Relaxed structures from a DFT study of interstitial Na at the extrinsic stacking fault on (111) in SiC (F-43m)

They can include metastable forms and reference structures, such as a clean host or a free molecule. Learned potentials proposed many of the starting structures, and made any amorphous part.

A guest at one site (C120NaSi120, charge +1), relaxed in r2SCAN:
241
Lattice="9.2414 -5.3355 0 0 10.671 0 0 0 25.1666" pbc="T T T"
C 4.621 -2.668 1.871
C 7.701 -2.668 1.871
C 0.001 0 1.869
C 3.08 0 1.869
C 6.161 0 1.871
C 1.541 2.667 1.869
C 4.621 2.668 1.871
C 7.702 2.668 1.871
C 0 5.335 1.871
C 3.081 5.335 1.871
C 6.162 5.336 1.871
C 1.541 8.003 1.871
Si 6.161 -3.557 2.492
Si 1.541 -0.889 2.491
Si 4.62 -0.889 2.49
Si 7.701 -0.889 2.492
Si 0.001 1.778 2.491
Si 3.081 1.778 2.491
Si 6.162 1.778 2.492
Si 1.541 4.444 2.49
Si 4.622 4.446 2.492
Si 7.703 4.447 2.49
Si 0 7.113 2.492
Si 3.081 7.113 2.492
C 6.16 -3.556 4.384
C 1.541 -0.889 4.383
C 4.618 -0.887 4.38
C 7.7 -0.889 4.384
C 0.001 1.778 4.383
C 3.081 1.778 4.383
C 6.162 1.779 4.384
C 1.541 4.442 4.379
C 4.623 4.446 4.384
C 7.705 4.448 4.38
C 0.001 7.112 4.384
C 3.081 7.112 4.384
Si 7.702 -4.445 5
Si 3.08 -1.779 5
Si 6.155 -1.775 4.997
Si 1.541 0.889 5.004
Si 4.621 0.89 5
Si 7.702 0.889 5.005
Si 0 3.556 5
Si 3.082 3.556 5
Si 6.167 3.56 4.997
Si 1.541 6.218 4.997
Si 4.621 6.225 5.005
Si 0.001 8.892 5
C 7.701 -4.442 6.896
C 6.147 -1.77 6.887
C 9.238 -1.78 6.896
C 1.541 0.889 6.899
C 4.622 0.894 6.896
C 7.702 0.889 6.9
C 3.085 3.555 6.896
C 6.176 3.565 6.887
C 1.541 6.208 6.887
C 4.621 6.225 6.9
C 0.004 8.889 6.896
C 3.077 8.889 6.896
Si 7.681 -2.656 7.487
Si 3.082 -0.001 7.514
Si 6.159 0.005 7.519
Si 9.239 -0.005 7.519
Si 1.541 2.669 7.514
Si 4.642 2.68 7.487
Si 7.707 2.667 7.519
Si 3.084 5.331 7.519
Si 6.164 5.341 7.519
Si 1.541 7.979 7.487
Si 4.615 8.003 7.519
Si -0.001 10.67 7.514
C 7.624 -2.623 9.376
C 3.084 -0.002 9.413
C 6.153 0.013 9.415
C 9.234 -0.014 9.415
C 1.541 2.671 9.413
C 4.699 2.712 9.376
C 7.717 2.668 9.415
C 3.088 5.321 9.415
C 6.17 5.349 9.415
C 9.239 5.334 9.413
C 1.541 7.913 9.376
C 4.605 8.004 9.415
Si 9.098 -3.474 9.97
Si 3.225 1.861 9.97
Si 1.541 9.615 9.97
Si 4.623 -0.891 10.051
Si 7.683 -0.866 10.052
Si 6.191 1.783 10.052
Si 9.231 1.75 10.052
Si 1.541 4.448 10.051
Si 7.7 4.445 10.051
Si 4.64 4.47 10.052
Si 3.092 7.086 10.052
Si 6.131 7.118 10.052
Na 1.541 0.889 10.976
C 4.64 -0.9 11.948
C 7.697 -0.884 11.944
C 6.168 1.779 11.944
C 9.24 1.772 11.944
C 7.683 4.435 11.948
C 1.541 4.468 11.948
C 4.625 4.451 11.944
C 3.083 7.108 11.944
C 6.155 7.115 11.944
C 9.187 -3.526 11.959
C 3.136 1.81 11.959
C 1.541 9.718 11.959
Si 7.672 -2.651 12.596
Si 3.139 -0.034 12.626
Si 6.168 0.004 12.581
Si 9.235 0.003 12.581
Si 1.541 2.735 12.626
Si 4.65 2.684 12.596
Si 7.702 2.66 12.581
Si 3.088 5.338 12.581
Si 6.155 5.34 12.581
Si 9.184 5.302 12.626
Si 1.541 7.969 12.596
Si 4.62 7.995 12.581
C 7.693 -2.663 14.473
C 3.086 -0.003 14.482
C 6.161 0.002 14.463
C 9.24 -0.001 14.463
C 1.541 2.674 14.482
C 4.629 2.672 14.473
C 7.703 2.667 14.463
C 3.083 5.334 14.463
C 6.161 5.337 14.463
C 9.237 5.332 14.482
C 1.541 7.994 14.473
C 4.619 8.002 14.463
Si 7.693 -4.441 15.111
Si 6.156 -1.775 15.108
Si 9.233 -1.774 15.111
Si 1.541 0.889 15.107
Si 4.63 0.894 15.111
Si 7.702 0.889 15.104
Si 3.09 3.562 15.111
Si 6.167 3.56 15.108
Si 1.541 6.218 15.108
Si 4.621 6.225 15.104
Si 0 8.882 15.111
Si 3.081 8.882 15.111
C 7.7 -4.445 16.994
C 6.158 -1.777 16.993
C 9.24 -1.778 16.994
C 1.541 0.889 16.989
C 4.623 0.891 16.994
C 7.702 0.889 16.99
C 3.083 3.557 16.994
C 6.164 3.559 16.993
C 1.541 6.221 16.993
C 4.621 6.225 16.99
C 0.001 8.89 16.994
C 3.08 8.89 16.994
Si 4.621 -2.669 17.622
Si 7.699 -2.667 17.622
Si 0 -0.001 17.621
Si 3.082 -0.001 17.621
Si 6.162 0 17.622
Si 1.541 2.668 17.621
Si 4.624 2.669 17.622
Si 7.702 2.667 17.622
Si 0 5.336 17.622
Si 3.082 5.336 17.622
Si 6.161 5.336 17.622
Si 1.541 8 17.622
C 4.621 -2.668 19.503
C 7.701 -2.668 19.502
C 0.001 0 19.501
C 3.081 0 19.501
C 6.162 0 19.503
C 1.541 2.667 19.501
C 4.622 2.668 19.502
C 7.702 2.667 19.503
C 0 5.335 19.503
C 3.081 5.335 19.503
C 6.161 5.336 19.503
C 1.541 8.002 19.502
Si 6.161 -3.557 20.131
Si 1.541 -0.89 20.13
Si 4.621 -0.889 20.13
Si 7.701 -0.889 20.131
Si 0 1.778 20.13
Si 3.081 1.778 20.13
Si 6.162 1.778 20.131
Si 1.541 4.446 20.13
Si 4.621 4.446 20.131
Si 7.702 4.446 20.13
Si 0 7.114 20.131
Si 3.081 7.114 20.131
C 6.161 -3.557 22.014
C 1.541 -0.89 22.013
C 4.621 -0.889 22.014
C 7.701 -0.889 22.014
C 0 1.778 22.013
C 3.081 1.778 22.013
C 6.161 1.778 22.014
C 1.541 4.446 22.014
C 4.621 4.446 22.014
C 7.702 4.446 22.014
C 0 7.114 22.014
C 3.081 7.114 22.014
Si 7.702 -4.446 22.64
Si 3.081 -1.779 22.64
Si 6.161 -1.779 22.64
Si 1.541 0.889 22.639
Si 4.621 0.889 22.64
Si 7.702 0.889 22.64
Si 0 3.557 22.64
Si 3.081 3.557 22.64
Si 6.162 3.557 22.64
Si 1.541 6.224 22.64
Si 4.621 6.225 22.64
Si 0.001 8.892 22.64
C 7.702 -4.446 24.525
C 3.081 -1.779 24.525
C 6.161 -1.779 24.526
C 1.541 0.889 24.524
C 4.621 0.889 24.525
C 7.702 0.889 24.526
C 0 3.557 24.525
C 3.081 3.557 24.525
C 6.162 3.557 24.526
C 1.541 6.224 24.526
C 4.621 6.225 24.526
C 0.001 8.892 24.525
Si 4.621 -2.668 25.149
Si 7.702 -2.668 25.149
Si 0.001 0 25.148
Si 3.081 0 25.148
Si 6.161 0 25.149
Si 1.541 2.667 25.148
Si 4.621 2.668 25.149
Si 7.702 2.668 25.149
Si 0 5.335 25.149
Si 3.081 5.335 25.149
Si 6.161 5.336 25.149
Si 1.541 8.003 25.149

A guest at one site (C120NaSi120, charge +1), relaxed in r2SCAN:
241
Lattice="9.2414 -5.3355 0 0 10.671 0 0 0 25.1666" pbc="T T T"
C 4.621 -2.667 1.877
C 7.701 -2.668 1.877
C 0 0 1.877
C 3.08 0.001 1.877
C 6.161 0 1.877
C 1.541 2.668 1.877
C 4.62 2.668 1.877
C 7.701 2.668 1.877
C 0 5.336 1.877
C 3.08 5.336 1.877
C 6.161 5.336 1.877
C 1.54 8.004 1.877
Si 6.161 -3.557 2.503
Si 1.54 -0.889 2.503
Si 4.621 -0.889 2.503
Si 7.701 -0.889 2.502
Si 0 1.779 2.503
Si 3.08 1.779 2.504
Si 6.161 1.779 2.503
Si 1.54 4.446 2.503
Si 4.621 4.446 2.503
Si 7.701 4.446 2.502
Si 0 7.114 2.503
Si 3.08 7.115 2.502
C 6.161 -3.557 4.389
C 1.54 -0.889 4.389
C 4.621 -0.889 4.389
C 7.701 -0.889 4.388
C 0 1.779 4.389
C 3.08 1.779 4.39
C 6.161 1.779 4.389
C 1.54 4.447 4.389
C 4.62 4.447 4.389
C 7.701 4.446 4.388
C 0 7.114 4.389
C 3.08 7.115 4.388
Si 7.701 -4.446 5.012
Si 3.08 -1.778 5.012
Si 6.161 -1.778 5.012
Si 1.54 0.889 5.013
Si 4.621 0.889 5.013
Si 7.701 0.889 5.012
Si 0 3.557 5.012
Si 3.08 3.557 5.013
Si 6.161 3.557 5.012
Si 1.54 6.225 5.012
Si 4.621 6.225 5.012
Si 0 8.893 5.012
C 7.701 -4.447 6.9
C 3.08 -1.778 6.901
C 6.162 -1.778 6.9
C 1.54 0.889 6.902
C 4.621 0.889 6.902
C 7.701 0.889 6.9
C 0 3.557 6.901
C 3.08 3.558 6.902
C 6.161 3.557 6.901
C 1.541 6.226 6.9
C 4.62 6.226 6.9
C -0.001 8.893 6.9
Si 4.622 -2.667 7.52
Si 7.701 -2.669 7.52
Si -0.001 0 7.522
Si 3.08 0 7.523
Si 6.162 0 7.522
Si 1.54 2.668 7.523
Si 4.621 2.668 7.523
Si 7.701 2.667 7.52
Si 0.001 5.336 7.52
Si 3.08 5.337 7.522
Si 6.16 5.336 7.52
Si 1.539 8.004 7.52
C 4.623 -2.666 9.41
C 7.701 -2.67 9.41
C 3.08 0 9.414
C 6.163 -0.001 9.413
C 1.54 2.668 9.414
C 4.621 2.668 9.414
C 7.701 2.666 9.41
C 0.002 5.337 9.41
C 3.08 5.339 9.413
C 6.159 5.337 9.41
C 9.239 5.334 9.413
C 1.538 8.005 9.41
Si 6.161 -3.557 10.037
Si 1.539 -0.889 10.035
Si 4.622 -0.889 10.035
Si 7.707 -0.893 10.031
Si -0.001 1.778 10.035
Si 3.08 1.779 10.039
Si 6.162 1.778 10.035
Si 1.541 4.447 10.035
Si 4.62 4.447 10.035
Si 7.695 4.443 10.031
Si 0 7.114 10.037
Si 3.08 7.121 10.031
C 6.161 -3.557 11.938
C 1.536 -0.887 11.935
C 4.625 -0.887 11.935
C 7.716 -0.898 11.926
C -0.001 1.774 11.935
C 3.08 1.779 11.939
C 6.162 1.774 11.935
C 1.544 4.45 11.935
C 4.617 4.45 11.935
C 7.686 4.438 11.926
C 0 7.114 11.938
C 3.08 7.132 11.926
Si 6.182 -0.012 12.523
Si 9.22 5.324 12.523
Si 3.08 5.36 12.523
Si 4.624 -2.663 12.556
Si 7.704 -2.673 12.556
Si 3.08 -0.001 12.551
Si 1.539 2.669 12.551
Si 4.622 2.669 12.551
Si 7.699 2.663 12.556
Si 0.006 5.336 12.556
Si 6.155 5.336 12.556
Si 1.537 8.008 12.556
C 3.08 -0.003 14.45
C 6.239 -0.045 14.412
C 1.537 2.67 14.45
C 4.624 2.67 14.45
C 9.164 5.291 14.412
C 3.08 5.426 14.412
C 4.628 -2.653 14.451
C 7.71 -2.681 14.451
C 7.693 2.655 14.451
C 0.016 5.335 14.451
C 6.145 5.335 14.451
C 1.533 8.018 14.451
Si 1.396 0.806 15.007
Si 4.765 0.806 15.007
Si 3.08 3.724 15.007
Si 6.18 -1.802 15.088
Si 9.24 -1.777 15.088
Si 7.731 0.885 15.088
Si 9.222 3.534 15.088
Si 6.163 3.558 15.088
Si 7.671 6.22 15.088
Si 1.529 6.253 15.088
Si 4.632 6.253 15.088
Si 3.08 8.891 15.088
Na 3.081 1.779 16.013
C 6.165 -1.783 16.981
C 9.222 -1.767 16.984
C 1.485 0.858 16.996
C 4.676 0.858 16.996
C 7.708 0.888 16.981
C 3.08 3.621 16.996
C 6.18 3.568 16.984
C 9.237 3.552 16.981
C 1.538 6.231 16.981
C 4.623 6.231 16.981
C 7.695 6.224 16.981
C 3.08 8.871 16.984
Si 4.628 -2.671 17.618
Si 7.695 -2.672 17.618
Si 6.19 -0.017 17.633
Si 7.707 2.663 17.618
Si 0.001 5.343 17.618
Si 6.16 5.343 17.618
Si 9.212 5.319 17.633
Si 3.081 5.37 17.633
Si 1.533 8.001 17.618
Si 3.08 -0.067 17.663
Si 1.482 2.701 17.663
Si 4.679 2.701 17.663
C 4.623 -2.666 19.501
C 7.701 -2.67 19.501
C 3.081 -0.006 19.52
C 6.169 -0.004 19.511
C 1.535 2.671 19.52
C 4.626 2.671 19.52
C 7.701 2.666 19.501
C 0.002 5.337 19.501
C 3.081 5.345 19.511
C 6.159 5.337 19.501
C 9.233 5.331 19.511
C 1.538 8.005 19.501
Si 6.161 -3.557 20.137
Si 9.233 -3.562 20.145
Si 4.629 -0.894 20.145
Si 7.707 -0.892 20.141
Si 3.081 1.779 20.14
Si 6.17 1.774 20.145
Si 7.695 4.443 20.141
Si 1.54 4.457 20.145
Si 4.621 4.457 20.145
Si 0 7.114 20.137
Si 3.081 7.121 20.141
Si 1.532 9.777 20.145
C 6.161 -3.557 22.018
C 9.24 -3.558 22.021
C 4.623 -0.89 22.021
C 7.704 -0.891 22.02
C 3.08 1.779 22.018
C 6.163 1.778 22.021
C 1.541 4.449 22.021
C 4.62 4.449 22.021
C 7.698 4.445 22.02
C 0 7.114 22.018
C 3.08 7.118 22.02
C 1.538 9.781 22.021
Si 3.08 -1.777 22.652
Si 6.163 -1.779 22.651
Si 1.539 0.889 22.651
Si 4.622 0.889 22.651
Si 7.703 0.888 22.651
Si 0.001 3.557 22.652
Si 3.081 3.558 22.651
Si 6.16 3.557 22.652
Si 9.239 3.556 22.651
Si 1.541 6.227 22.651
Si 4.62 6.227 22.651
Si 7.699 6.224 22.651
C 7.701 -4.446 24.532
C 3.08 -1.777 24.532
C 6.162 -1.779 24.532
C 1.54 0.89 24.531
C 4.621 0.89 24.531
C 7.702 0.889 24.532
C 0.001 3.557 24.532
C 3.08 3.557 24.531
C 6.16 3.557 24.532
C 1.54 6.226 24.532
C 4.621 6.226 24.532
C -0.001 8.892 24.532
Si 4.621 -2.667 25.16
Si 7.702 -2.668 25.16
Si 0 0 25.16
Si 3.081 0.001 25.16
Si 6.161 0 25.16
Si 1.541 2.668 25.16
Si 4.62 2.668 25.16
Si 7.701 2.668 25.16
Si 0.001 5.336 25.16
Si 3.081 5.336 25.16
Si 6.16 5.336 25.16
Si 1.54 8.004 25.16
